Relaxed structures: Pm-3m TiIr3(100) on I4/mmm NbPd3(001)

1 cell of TiIr3(100) on 1 of NbPd3(001), with [001] along [100]; the film is strained by +1.5% and +1.5% in the plane and −1.2% along its normal. The learned potential PET-MAD placed the film on the substrate, for up to three pairs of terminations. DFT then relaxed up to 6 Å on each side of the interface, with the rest of the substrate held and the rest of the film rigid, and the same atoms of each slab alone.

The interface (9 Ir, 3 Nb, 9 Pd and 3 Ti atoms), relaxed in r2SCAN+rVV10:
24
Lattice="3.8963 0 0 0 3.8963 0 0 0 34.56" pbc="T T F"
Pd 1.95 0.003 6.65
Pd 0.002 1.951 6.65
Nb 0.003 0.004 8.498
Pd 1.947 1.95 8.518
Pd 1.95 0.001 10.525
Pd 0.002 1.949 10.525
Pd 0.001 0 12.503
Nb 1.949 1.949 12.518
Pd 1.949 0 14.476
Pd 0.001 1.948 14.476
Nb 0.001 0 16.542
Pd 1.949 1.948 16.507
Ir 1.949 0 18.41
Ir 0.001 1.948 18.41
Ir 1.949 1.948 20.308
Ti 0 0.001 20.36
Ir 1.948 0 22.219
Ir 0 1.948 22.219
Ti 3.894 0.002 24.063
Ir 1.95 1.948 24.129
Ir 1.952 0 26.035
Ir 0.005 1.946 26.036
Ti 0.003 0.002 27.796
Ir 1.956 1.944 27.899

The strained slab of Pm-3m TiIr3(100) alone (9 Ir and 3 Ti atoms), relaxed in r2SCAN+rVV10:
12
Lattice="3.8963 0 0 0 3.8963 0 0 0 22.4" pbc="T T F"
Ir 3.894 1.949 6.513
Ir 1.948 3.894 6.513
Ti 3.895 0.001 8.295
Ir 1.947 1.947 8.289
Ir 3.894 1.947 10.233
Ir 1.946 3.895 10.233
Ti 3.891 0.001 12.05
Ir 1.947 1.946 12.116
Ir 0.002 1.945 14.023
Ir 1.949 3.895 14.022
Ti 0 0.001 15.783
Ir 1.953 1.943 15.886

The interface (9 Ir, 3 Nb, 9 Pd and 3 Ti atoms), relaxed in r2SCAN+rVV10:
24
Lattice="3.8963 0 0 0 3.8963 0 0 0 34.56" pbc="T T F"
Pd 1.95 0.003 6.648
Pd 0.002 1.951 6.649
Nb 0.003 0.004 8.496
Pd 1.947 1.95 8.516
Pd 1.95 0.001 10.523
Pd 0.002 1.949 10.524
Pd 0.001 0 12.514
Nb 1.949 1.948 12.496
Pd 0 1.948 14.524
Pd 1.948 3.896 14.482
Nb 0.001 3.895 16.463
Pd 1.949 1.947 16.576
Ir 1.937 3.895 18.481
Ti 3.887 1.947 18.707
Ir 1.939 1.947 20.409
Ir 3.888 3.895 20.425
Ir 1.939 3.895 22.347
Ti 3.887 1.947 22.369
Ir 1.939 1.947 24.219
Ir 3.888 3.895 24.22
Ti 3.89 1.95 26.138
Ir 1.938 3.893 26.148
Ir 3.887 0.002 27.918
Ir 1.945 1.945 27.917

The strained slab of Pm-3m TiIr3(100) alone (9 Ir and 3 Ti atoms), relaxed in r2SCAN+rVV10:
12
Lattice="3.8963 0 0 0 3.8963 0 0 0 22.4" pbc="T T F"
Ir 1.934 3.892 6.569
Ti 3.881 1.948 6.67
Ir 1.933 1.945 8.384
Ir 3.881 3.894 8.384
Ir 1.934 3.894 10.314
Ti 3.882 1.946 10.361
Ir 1.933 1.946 12.188
Ir 3.882 3.894 12.189
Ti 3.885 1.949 14.107
Ir 1.932 3.892 14.116
Ir 3.882 0.001 15.886
Ir 1.939 1.944 15.885
